Relaxed point defects in AlSb (F-43m)

Each is one defect in a periodic cell, named by the atoms that it adds and removes. Nearby atoms may have rearranged, and its site needn't be the most stable one. Unless it was free, the lattice is the bulk crystal's, which may come from another functional.

One interstitial H atom (Al27HSb27, charge +1), loosely relaxed in r2SCAN+rVV10:
55
Lattice="9.2376 0 -9.2376 0 9.2376 -9.2376 9.2376 9.2376 0" pbc="T T T"
Sb 11.03 10.55 -17.143
Sb 13.865 13.847 -16.914
Sb 16.922 16.918 -16.919
H 10.362 11.743 -16.042
Sb 10.796 7.679 -13.852
Sb 7.725 10.742 -13.858
Sb 13.876 10.796 -13.853
Sb 16.953 13.865 -13.858
Sb 10.837 13.936 -13.774
Sb 13.877 16.943 -13.849
Al 6.183 6.164 -12.317
Al 9.29 9.235 -12.306
Al 3.103 9.253 -12.323
Al 6.212 12.324 -12.335
Al 12.339 12.306 -12.289
Al 9.244 15.45 -12.26
Sb 10.791 4.606 -10.787
Sb 7.738 7.695 -10.788
Sb 13.865 7.685 -10.778
Sb 4.701 10.762 -10.819
Sb 10.796 10.783 -10.762
Sb 16.92 10.799 -10.802
Sb 7.718 13.865 -10.765
Sb 13.873 13.875 -10.777
Sb 10.817 16.979 -10.735
Al 18.378 9.213 -9.267
Al 3.098 6.154 -9.221
Al 9.286 6.17 -9.247
Al 6.213 9.233 -9.241
Al 12.332 9.227 -9.241
Al 9.256 12.323 -9.229
Al 15.379 12.303 -9.241
Al 6.154 15.382 -9.234
Sb 7.702 4.633 -7.749
Sb 4.685 7.671 -7.712
Sb 10.793 7.708 -7.691
Sb 7.723 10.781 -7.694
Sb 13.851 10.777 -7.698
Sb 10.797 13.859 -7.693
Al 3.094 3.083 -6.153
Al 0.019 6.153 -6.162
Al 12.339 6.182 -6.163
Al 9.255 9.243 -6.152
Al 15.39 9.242 -6.171
Al 6.189 12.315 -6.158
Al 6.197 6.148 -6.147
Al 3.19 9.145 -6.098
Al 9.078 3.323 -5.939
Sb 4.651 4.611 -4.624
Sb 7.719 7.706 -4.613
Sb 10.797 10.781 -4.619
Al 3.104 6.138 -3.081
Al 6.156 9.224 -3.082
Al 9.252 12.315 -3.094
Al 3.194 3.106 -0.094

One interstitial H atom (Al27HSb27, charge -1), loosely relaxed in r2SCAN+rVV10:
55
Lattice="9.2376 0 -9.2376 0 9.2376 -9.2376 9.2376 9.2376 0" pbc="T T T"
Sb 13.956 13.822 -16.96
Sb 10.786 10.813 -16.928
Sb 16.938 16.974 -16.94
Al 12.325 9.259 -15.389
Al 12.761 15.083 -14.958
Sb 10.776 7.714 -13.859
Sb 13.857 10.813 -13.856
Sb 16.955 13.832 -13.947
Sb 13.854 17.207 -13.86
Sb 7.733 10.813 -13.847
Sb 10.756 13.825 -13.763
H 13.881 14.284 -13.836
Al 15.029 15.153 -12.68
Al 9.228 3.129 -12.325
Al 12.314 6.163 -12.317
Al 9.144 9.146 -12.288
Al 15.389 9.258 -12.324
Al 12.246 12.226 -12.245
Sb 7.53 7.501 -10.945
Sb 10.764 4.654 -10.764
Sb 13.856 7.713 -10.779
Sb 16.926 10.817 -10.789
Sb 13.761 13.831 -10.756
Sb 7.712 13.857 -10.767
Sb 10.773 16.974 -10.775
Sb 10.729 10.641 -10.731
Sb 4.63 10.811 -10.744
Al 6.187 9.147 -9.33
Al 9.236 0.046 -9.24
Al 6.149 3.128 -9.249
Al 12.322 3.126 -9.227
Al 3.055 6.178 -9.222
Al 9.239 6.28 -9.238
Al 9.234 12.263 -9.24
Al 12.271 9.132 -9.146
Sb 7.71 4.655 -7.715
Sb 4.616 7.714 -7.7
Sb 7.746 10.639 -7.744
Sb 13.834 10.809 -7.748
Sb 10.759 13.853 -7.713
Sb 10.949 7.481 -7.528
Al 6.192 0.116 -6.204
Al 9.248 3.128 -6.156
Al 0.013 6.179 -6.18
Al 6.159 6.162 -6.162
Al 9.333 9.131 -6.203
Al 6.234 12.226 -6.227
Al 12.311 12.324 -6.165
Sb 4.613 4.626 -4.624
Sb 7.695 7.713 -4.621
Sb 10.729 10.811 -4.64
Al 6.158 3.093 -3.08
Al 9.224 6.181 -3.062
Al 3.033 0.114 -3.047
Al 6.18 6.18 -0.016
